Relaxed structures: CoSn3 with Fe on 3 of 8 Co sites and Al on 7 of 24 Sn sites

The cell and atoms relaxed within their starting symmetry. The learned potential PET-MAD chose the sites of any additives.

The crystal (Al7Co5Fe3Sn17), relaxed in r2SCAN:
32
Lattice="6.1408 0.0307 0.0039 0.0306 6.1427 -0.003 -3.0751 -3.0949 16.9704" pbc="T T T"
Sn 1.842 1.243 0.054
Al 4.742 1.659 0.078
Al 1.462 4.498 0.066
Al 4.444 4.824 0.07
Fe 3.109 3.107 1.25
Co -0.047 -0.046 1.271
Sn 4.219 1.124 2.846
Sn 5.036 4.199 2.814
Sn 1.949 5.045 2.837
Sn 1.115 1.985 2.894
Sn 5.036 1.129 5.713
Sn 1.98 1.993 5.734
Sn 4.227 4.2 5.693
Sn 1.152 5.054 5.706
Co 3.074 0.018 7.148
Co 0.023 3.074 7.281
Al 4.609 -1.391 8.438
Al 1.538 1.418 8.461
Al 4.496 1.557 8.458
Al 1.68 4.613 8.452
Fe 0.015 3.065 9.636
Co 3.07 0.009 9.807
Sn -1.987 -1.995 11.166
Sn 1.107 -1.116 11.22
Sn -1.113 1.091 11.214
Sn 1.961 1.952 11.224
Sn -1.612 -1.496 14.047
Sn -1.486 1.527 14.141
Sn 1.584 1.538 14.147
Sn 1.478 -1.519 14.151
Co 0.059 0.056 15.793
Fe 3.069 3.063 15.793
